Relaxed structures: Pm-3m ScRh3(100) on Fm-3m ThP(100)

9 cells of ScRh3(100) on 8 of ThP(100), with [001] along [001]; the film is strained by +0.3% and +0.3% in the plane and −0.2% along its normal. The learned potential PET-MAD placed the film on the substrate, for up to three pairs of terminations. DFT then relaxed up to 6 Å on each side of the interface, with the rest of the substrate held and the rest of the film rigid, and the same atoms of each slab alone.

The interface (32 P, 81 Rh, 27 Sc and 32 Th atoms), relaxed in r2SCAN+rVV10:
172
Lattice="8.2794 8.2794 0 -8.2794 8.2794 0 0 0 34.56" pbc="T T F"
P -4.13 4.136 6.974
P 0.01 4.136 6.974
P -8.27 8.276 6.974
P -4.13 8.276 6.974
P 0.01 8.276 6.974
P 4.149 8.276 6.974
P -4.13 12.415 6.974
P 0.01 12.415 6.974
Th -2.062 2.066 7.18
Th -6.202 6.206 7.18
Th -2.062 6.206 7.18
Th 2.078 6.206 7.18
Th -6.202 10.346 7.18
Th -2.062 10.346 7.18
Th 2.078 10.346 7.18
Th -2.062 14.485 7.18
P -2.067 2.07 9.956
Th -4.137 4.141 9.967
Th 0.003 4.141 9.967
P -6.207 6.209 9.956
P -2.067 6.209 9.956
P 2.072 6.209 9.956
Th -8.277 8.28 9.967
Th -4.137 8.28 9.967
Th 0.003 8.28 9.967
Th 4.143 8.28 9.967
P -6.207 10.349 9.956
P -2.067 10.349 9.956
P 2.072 10.349 9.956
Th -4.137 12.42 9.967
Th 0.003 12.42 9.967
P -2.067 14.489 9.956
Th -2.068 2.071 12.792
Th -2.068 10.351 12.792
Th 2.072 2.074 12.913
P -4.152 4.155 12.887
P 0.015 4.154 12.893
P 4.129 4.154 12.893
Th -2.065 6.211 12.913
Th 6.208 6.211 12.913
P -8.263 8.267 12.887
P -4.152 8.267 12.887
P 0.015 8.268 12.893
P 4.129 8.268 12.893
Th 2.072 10.347 12.913
P 0.016 12.434 12.887
Th -6.208 6.211 12.977
Th 2.072 6.211 13.025
P -2.067 2.071 15.551
P -2.068 10.35 15.551
Th -0.04 0.043 15.799
P 2.071 2.078 15.824
Th -4.096 4.099 15.799
Th -0.049 4.091 15.845
P -2.061 6.211 15.824
P 6.204 6.211 15.824
Th -4.096 8.323 15.799
Th -0.049 8.331 15.845
Th 4.192 8.332 15.845
P 2.071 10.343 15.824
Th -4.087 12.369 15.845
Th -0.041 12.378 15.798
P 2.073 6.211 15.969
P -6.208 6.211 16.203
Rh -2.07 2.071 17.831
Rh -2.07 10.351 17.831
Rh 0.729 2.034 17.905
Rh -2.106 4.87 17.905
Rh -2.106 7.552 17.904
Rh 6.246 7.552 17.904
Rh -4.869 10.314 17.905
Rh 0.729 10.388 17.904
Rh 3.411 10.387 17.904
Rh -2.033 13.15 17.904
Rh -4.88 4.882 18.108
Rh 0.77 4.912 18.098
Rh 3.368 4.912 18.096
Rh -7.539 7.54 18.11
Rh -4.88 7.541 18.109
Rh 0.77 7.51 18.097
Rh 3.368 7.51 18.096
Rh 0.74 13.161 18.109
Rh -0.724 0.725 19.83
Rh -3.416 3.418 19.83
Rh -3.416 9.005 19.83
Rh -0.723 11.697 19.83
Sc -0.692 3.449 19.872
Sc -0.692 8.973 19.871
Sc 4.832 8.973 19.871
Sc -3.448 11.729 19.871
Rh 2.07 3.429 19.954
Sc -3.383 6.211 19.965
Rh -0.713 6.211 19.954
Rh 4.852 6.211 19.953
Sc -6.21 9.038 19.966
Rh 2.07 8.993 19.954
Sc 2.07 11.664 19.966
Sc -0.757 14.491 19.966
Rh -6.21 6.211 20.095
Sc 2.07 6.211 20.112
Rh -2.07 2.071 21.825
Rh -2.07 10.351 21.825
Rh 0.668 2.067 21.86
Rh -4.805 4.806 21.855
Rh -2.075 4.809 21.86
Rh 0.664 4.805 21.866
Rh 3.476 4.805 21.866
Rh -7.614 7.615 21.855
Rh -4.805 7.616 21.855
Rh -2.074 7.613 21.86
Rh 0.663 7.618 21.866
Rh 3.476 7.617 21.866
Rh 6.214 7.613 21.86
Rh -4.808 10.346 21.86
Rh 0.668 10.355 21.86
Rh 3.471 10.355 21.86
Rh -2.066 13.089 21.86
Rh 0.665 13.086 21.855
Rh -0.69 0.691 23.794
Rh -3.45 3.451 23.794
Sc -0.692 3.453 23.777
Rh 2.07 3.45 23.794
Rh -6.21 6.21 23.794
Sc -3.451 6.213 23.777
Rh -0.69 6.21 23.794
Sc 2.068 6.213 23.777
Rh 4.83 6.21 23.794
Sc -6.211 8.972 23.777
Rh -3.45 8.97 23.794
Sc -0.692 8.972 23.777
Rh 2.07 8.97 23.794
Sc 4.828 8.972 23.777
Sc -3.451 11.732 23.777
Rh -0.69 11.73 23.794
Sc 2.068 11.732 23.777
Sc -0.692 14.492 23.777
Rh -2.068 2.071 25.717
Rh 0.691 2.07 25.716
Rh -4.828 4.83 25.717
Rh -2.069 4.83 25.716
Rh 0.692 4.83 25.717
Rh 3.451 4.83 25.716
Rh -7.588 7.59 25.717
Rh -4.829 7.59 25.716
Rh -2.068 7.59 25.717
Rh 0.691 7.59 25.716
Rh 3.451 7.59 25.717
Rh 6.211 7.59 25.716
Rh -2.069 10.35 25.716
Rh 3.451 10.35 25.716
Rh -4.828 10.35 25.717
Rh 0.692 10.35 25.717
Rh -2.068 13.11 25.717
Rh 0.691 13.109 25.716
Rh -0.685 0.691 27.589
Rh -3.445 3.451 27.589
Sc -0.686 3.452 27.618
Rh 2.075 3.451 27.589
Rh -6.204 6.211 27.589
Sc -3.446 6.212 27.618
Rh -0.685 6.211 27.589
Sc 2.074 6.212 27.618
Rh 4.835 6.211 27.589
Sc -6.206 8.972 27.618
Rh -3.445 8.971 27.589
Sc -0.686 8.972 27.618
Rh 2.075 8.971 27.589
Sc 4.834 8.972 27.618
Sc -3.446 11.732 27.618
Rh -0.685 11.731 27.589
Sc 2.074 11.732 27.618
Sc -0.686 14.492 27.618

The strained slab of Pm-3m ScRh3(100) alone (81 Rh and 27 Sc atoms), relaxed in r2SCAN+rVV10:
108
Lattice="8.2794 8.2794 0 -8.2794 8.2794 0 0 0 23.04" pbc="T T F"
Rh 0.684 2.071 6.752
Rh -2.075 4.831 6.752
Rh 0.685 4.831 6.752
Rh 3.444 4.831 6.752
Rh -4.835 7.591 6.752
Rh -2.075 7.591 6.752
Rh 0.684 7.591 6.752
Rh 3.445 7.591 6.752
Rh 6.204 7.591 6.752
Rh -4.835 10.351 6.752
Rh -2.076 10.351 6.752
Rh 0.685 10.351 6.752
Rh 3.444 10.351 6.752
Rh 6.204 10.351 6.752
Rh -2.075 13.111 6.752
Rh 0.684 13.111 6.752
Rh 3.445 13.111 6.752
Rh 0.685 15.87 6.752
Sc -0.695 3.452 8.589
Rh 2.065 3.451 8.619
Sc -3.455 6.212 8.589
Rh -0.695 6.211 8.619
Sc 2.064 6.212 8.589
Rh 4.824 6.211 8.619
Sc -6.215 8.971 8.589
Rh -3.455 8.971 8.619
Sc -0.695 8.971 8.589
Rh 2.065 8.971 8.619
Sc 4.824 8.971 8.589
Rh 7.584 8.971 8.619
Sc -3.455 11.731 8.589
Rh -0.695 11.731 8.619
Sc 2.064 11.731 8.589
Rh 4.824 11.731 8.619
Sc -0.695 14.491 8.589
Rh 2.065 14.491 8.619
Rh 0.684 2.072 10.531
Rh -2.075 4.832 10.531
Rh 0.685 4.831 10.531
Rh 3.444 4.832 10.531
Rh -4.835 7.591 10.531
Rh -2.075 7.591 10.531
Rh 0.684 7.591 10.531
Rh 3.445 7.591 10.531
Rh 6.204 7.591 10.531
Rh -4.835 10.351 10.531
Rh -2.075 10.351 10.531
Rh 0.685 10.351 10.531
Rh 3.444 10.351 10.531
Rh 6.204 10.351 10.531
Rh -2.075 13.111 10.531
Rh 0.684 13.111 10.531
Rh 3.445 13.111 10.531
Rh 0.685 15.871 10.531
Sc -0.697 3.453 12.446
Sc -3.457 6.213 12.446
Sc 2.063 6.213 12.446
Sc -6.216 8.973 12.446
Sc -0.697 8.973 12.446
Sc 4.823 8.973 12.446
Sc -3.457 11.732 12.446
Sc 2.063 11.732 12.446
Sc -0.697 14.492 12.446
Rh 2.065 3.451 12.462
Rh -0.695 6.211 12.462
Rh 4.824 6.21 12.462
Rh -3.455 8.97 12.462
Rh 2.065 8.97 12.462
Rh 7.584 8.97 12.462
Rh -0.695 11.73 12.462
Rh 4.824 11.73 12.462
Rh 2.065 14.49 12.462
Rh 0.686 2.07 14.385
Rh -2.074 4.83 14.385
Rh 0.686 4.831 14.386
Rh 3.446 4.83 14.385
Rh -4.834 7.59 14.385
Rh -2.074 7.59 14.386
Rh 0.686 7.59 14.385
Rh 3.446 7.59 14.386
Rh 6.205 7.59 14.385
Rh -2.074 10.35 14.385
Rh 3.446 10.35 14.385
Rh -4.833 10.35 14.386
Rh 0.686 10.35 14.386
Rh 6.206 10.35 14.386
Rh -2.074 13.11 14.386
Rh 0.686 13.11 14.385
Rh 3.446 13.11 14.386
Rh 0.686 15.87 14.386
Rh -0.69 0.691 16.258
Rh -3.45 3.451 16.258
Sc -0.691 3.453 16.287
Rh 2.07 3.451 16.258
Rh -6.21 6.211 16.258
Sc -3.451 6.212 16.287
Rh -0.69 6.211 16.258
Sc 2.069 6.212 16.287
Rh 4.83 6.211 16.258
Sc -6.211 8.972 16.287
Rh -3.45 8.971 16.258
Sc -0.691 8.972 16.287
Rh 2.07 8.971 16.258
Sc 4.829 8.972 16.287
Sc -3.451 11.732 16.287
Rh -0.69 11.731 16.258
Sc 2.069 11.732 16.287
Sc -0.691 14.492 16.287

The interface (32 P, 81 Rh, 27 Sc and 32 Th atoms), relaxed in r2SCAN+rVV10:
172
Lattice="8.2794 8.2794 0 -8.2794 8.2794 0 0 0 34.56" pbc="T T F"
P -4.13 4.136 6.861
P 0.01 4.136 6.861
P -8.27 8.276 6.861
P -4.13 8.276 6.861
P 0.01 8.276 6.861
P 4.149 8.276 6.861
P -4.13 12.415 6.861
P 0.01 12.415 6.861
Th -2.062 2.066 7.067
Th -6.202 6.206 7.067
Th -2.062 6.206 7.067
Th 2.078 6.206 7.067
Th -6.202 10.346 7.067
Th -2.062 10.346 7.067
Th 2.078 10.346 7.067
Th -2.062 14.485 7.067
P -2.067 2.07 9.843
P -6.207 6.209 9.843
P -2.067 6.209 9.843
P 2.072 6.209 9.843
P -6.207 10.349 9.843
P -2.067 10.349 9.843
P 2.072 10.349 9.843
P -2.067 14.489 9.843
Th -4.137 4.141 9.854
Th 0.003 4.141 9.854
Th -8.277 8.28 9.854
Th -4.137 8.28 9.854
Th 0.003 8.28 9.854
Th 4.143 8.28 9.854
Th -4.137 12.42 9.854
Th 0.003 12.42 9.854
Th 2.071 10.349 12.654
Th -2.07 2.069 12.782
P -4.119 4.159 12.757
P -0.011 4.151 12.775
Th -6.208 6.207 12.782
Th -2.068 6.209 12.752
Th 2.071 6.21 12.782
P -4.126 8.267 12.775
P -0.018 8.26 12.757
P 4.16 8.259 12.757
Th -6.208 10.349 12.766
Th -2.067 10.349 12.782
P -4.126 12.431 12.776
P -0.018 12.438 12.757
Th -2.068 14.489 12.751
P -0.011 16.546 12.775
P 2.07 10.347 15.404
Th -8.276 8.279 15.649
Th 4.067 8.349 15.595
Th 0.073 8.35 15.596
P -6.209 10.347 15.581
Th 0.073 12.345 15.596
Th 4.068 12.343 15.596
Th 0.002 4.135 15.65
Th -4.141 8.279 15.651
Th -4.141 12.416 15.651
P 2.069 6.233 15.797
P -2.044 10.347 15.798
P 6.184 10.346 15.797
P 2.071 14.46 15.797
P -2.07 6.206 16.342
P -2.07 14.487 16.343
Rh 2.069 7.532 17.862
Rh -6.211 10.345 17.854
Rh -0.744 10.344 17.862
Rh 4.882 10.347 17.861
Rh 2.067 13.158 17.861
Sc 2.069 10.344 18.038
Rh -0.732 4.863 18.106
Rh 4.867 4.865 18.108
Rh -3.412 7.547 18.107
Rh -0.732 15.823 18.105
Sc -0.71 2.064 18.284
Sc 2.068 4.844 18.285
Sc -6.211 7.566 18.284
Sc -3.432 10.345 18.285
Sc -3.438 4.841 18.491
Sc -0.705 7.57 18.49
Sc 4.842 7.572 18.491
Sc -0.707 13.117 18.491
Rh 0.692 3.44 20.033
Rh -7.587 8.969 20.033
Rh -4.836 8.969 20.033
Rh 0.72 8.997 20.006
Rh 3.415 8.997 20.007
Rh -4.837 11.72 20.033
Rh 0.721 11.692 20.006
Rh 3.415 11.692 20.006
Rh -2.06 3.413 20.109
Rh -4.863 6.217 20.11
Rh 0.719 6.192 20.109
Rh 3.417 6.193 20.11
Rh -2.084 8.995 20.109
Rh 6.22 8.995 20.11
Rh -2.084 11.693 20.11
Rh 0.719 14.496 20.109
Rh -2.072 6.205 20.22
Rh -2.072 14.484 20.22
Sc -0.669 2.065 22.02
Sc -3.484 4.793 22.028
Rh -0.692 4.824 22.049
Sc 2.068 4.802 22.02
Sc -6.212 7.607 22.02
Rh -3.452 7.585 22.049
Sc -0.66 7.616 22.029
Rh 2.068 7.588 22.016
Sc 4.796 7.616 22.029
Rh -6.212 10.344 22
Sc -3.475 10.344 22.02
Rh -0.689 10.344 22.016
Sc 2.068 10.344 21.998
Rh 4.824 10.344 22.016
Rh -3.453 13.103 22.049
Sc -0.66 13.072 22.029
Rh 2.068 13.101 22.016
Rh -0.691 15.864 22.049
Rh -2.073 3.445 23.947
Rh 0.688 3.445 23.946
Rh -4.832 6.205 23.947
Rh -2.072 6.205 23.946
Rh 0.687 6.205 23.947
Rh 3.448 6.205 23.946
Rh -7.592 8.964 23.947
Rh -4.832 8.965 23.946
Rh -2.073 8.964 23.947
Rh 0.688 8.964 23.946
Rh 3.447 8.964 23.947
Rh 6.208 8.964 23.946
Rh -4.833 11.724 23.947
Rh -2.072 11.724 23.946
Rh 0.687 11.724 23.947
Rh 3.448 11.724 23.946
Rh -2.073 14.484 23.947
Rh 0.688 14.484 23.946
Sc -0.691 2.069 25.864
Sc -3.45 4.829 25.864
Rh -0.692 4.825 25.889
Sc 2.069 4.829 25.864
Sc -6.21 7.588 25.864
Rh -3.452 7.585 25.889
Sc -0.691 7.588 25.864
Rh 2.068 7.585 25.889
Sc 4.829 7.588 25.864
Rh -6.211 10.345 25.889
Sc -3.45 10.348 25.864
Rh -0.692 10.345 25.889
Sc 2.069 10.348 25.864
Rh 4.828 10.345 25.889
Rh -3.452 13.104 25.889
Sc -0.691 13.108 25.864
Rh 2.068 13.104 25.889
Rh -0.692 15.864 25.889
Rh -2.072 3.442 27.707
Rh 0.693 3.443 27.706
Rh -4.831 6.202 27.707
Rh -2.067 6.203 27.706
Rh 0.688 6.202 27.707
Rh 3.452 6.202 27.706
Rh -7.591 8.962 27.707
Rh -4.827 8.962 27.706
Rh -2.072 8.962 27.707
Rh 0.693 8.962 27.706
Rh 3.448 8.962 27.707
Rh 6.212 8.962 27.706
Rh -4.831 11.722 27.707
Rh -2.067 11.722 27.706
Rh 0.688 11.722 27.707
Rh 3.452 11.722 27.706
Rh -2.072 14.482 27.707
Rh 0.693 14.482 27.706

The strained slab of Pm-3m ScRh3(100) alone (81 Rh and 27 Sc atoms), relaxed in r2SCAN+rVV10:
108
Lattice="8.2794 8.2794 0 -8.2794 8.2794 0 0 0 23.04" pbc="T T F"
Sc -0.696 2.062 6.706
Sc -3.456 4.822 6.706
Sc 2.064 4.822 6.706
Sc -6.215 7.581 6.706
Sc -0.696 7.581 6.706
Sc 4.824 7.581 6.706
Sc -3.456 10.341 6.706
Sc 2.064 10.341 6.706
Sc -0.696 13.102 6.706
Rh -0.696 4.821 6.831
Rh -3.456 7.581 6.831
Rh 2.064 7.581 6.831
Rh -6.216 10.341 6.831
Rh -0.696 10.341 6.831
Rh 4.824 10.341 6.831
Rh -3.456 13.101 6.831
Rh 2.064 13.101 6.831
Rh -0.696 15.861 6.831
Rh -2.076 3.441 8.657
Rh 0.684 3.441 8.657
Rh -4.836 6.201 8.658
Rh -2.076 6.201 8.657
Rh 0.684 6.201 8.657
Rh 3.444 6.201 8.657
Rh -7.596 8.961 8.657
Rh -4.836 8.961 8.657
Rh -2.076 8.961 8.657
Rh 0.684 8.961 8.657
Rh 3.444 8.961 8.657
Rh 6.204 8.961 8.657
Rh -4.836 11.721 8.657
Rh -2.076 11.721 8.657
Rh 0.684 11.721 8.657
Rh 3.444 11.721 8.657
Rh -2.076 14.481 8.657
Rh 0.684 14.481 8.657
Sc -0.696 2.062 10.595
Sc -3.456 4.822 10.595
Rh -0.696 4.821 10.619
Sc 2.063 4.822 10.595
Sc -6.216 7.581 10.595
Rh -3.456 7.581 10.619
Sc -0.696 7.581 10.595
Rh 2.063 7.581 10.619
Sc 4.823 7.581 10.595
Rh -6.216 10.341 10.619
Sc -3.456 10.341 10.595
Rh -0.696 10.341 10.619
Sc 2.064 10.341 10.595
Rh 4.823 10.341 10.619
Rh -3.456 13.101 10.619
Sc -0.696 13.101 10.595
Rh 2.063 13.101 10.619
Rh -0.696 15.86 10.619
Rh 0.683 0.682 12.527
Rh -2.077 3.442 12.527
Rh 0.684 3.442 12.527
Rh 3.443 3.441 12.527
Rh -4.837 6.201 12.527
Rh -2.076 6.201 12.527
Rh 0.683 6.201 12.527
Rh 3.444 6.201 12.527
Rh 6.202 6.201 12.527
Rh -4.836 8.961 12.527
Rh -2.077 8.961 12.527
Rh 0.684 8.961 12.527
Rh 3.443 8.961 12.527
Rh 6.203 8.961 12.527
Rh -2.076 11.721 12.527
Rh 0.683 11.721 12.527
Rh 3.444 11.721 12.527
Rh 0.684 14.481 12.527
Sc -0.695 2.066 14.444
Sc -3.455 4.825 14.444
Sc 2.065 4.825 14.444
Sc -6.214 7.585 14.444
Sc -0.695 7.585 14.444
Sc 4.825 7.585 14.444
Sc -3.455 10.345 14.444
Sc 2.065 10.345 14.444
Sc -0.695 13.105 14.444
Rh -0.696 4.822 14.469
Rh -3.456 7.582 14.469
Rh 2.064 7.582 14.469
Rh -6.216 10.341 14.469
Rh -0.696 10.341 14.469
Rh 4.824 10.341 14.469
Rh -3.456 13.101 14.469
Rh 2.064 13.101 14.469
Rh -0.696 15.861 14.469
Rh -2.076 3.439 16.287
Rh 0.688 3.439 16.286
Rh -4.836 6.199 16.287
Rh -2.072 6.199 16.286
Rh 0.684 6.199 16.287
Rh 3.448 6.199 16.286
Rh -7.596 8.959 16.287
Rh -4.831 8.959 16.286
Rh -2.076 8.959 16.287
Rh 0.688 8.959 16.286
Rh 3.444 8.959 16.287
Rh 6.208 8.959 16.286
Rh -4.836 11.718 16.287
Rh -2.072 11.719 16.286
Rh 0.684 11.718 16.287
Rh 3.448 11.719 16.286
Rh -2.076 14.478 16.287
Rh 0.688 14.479 16.286
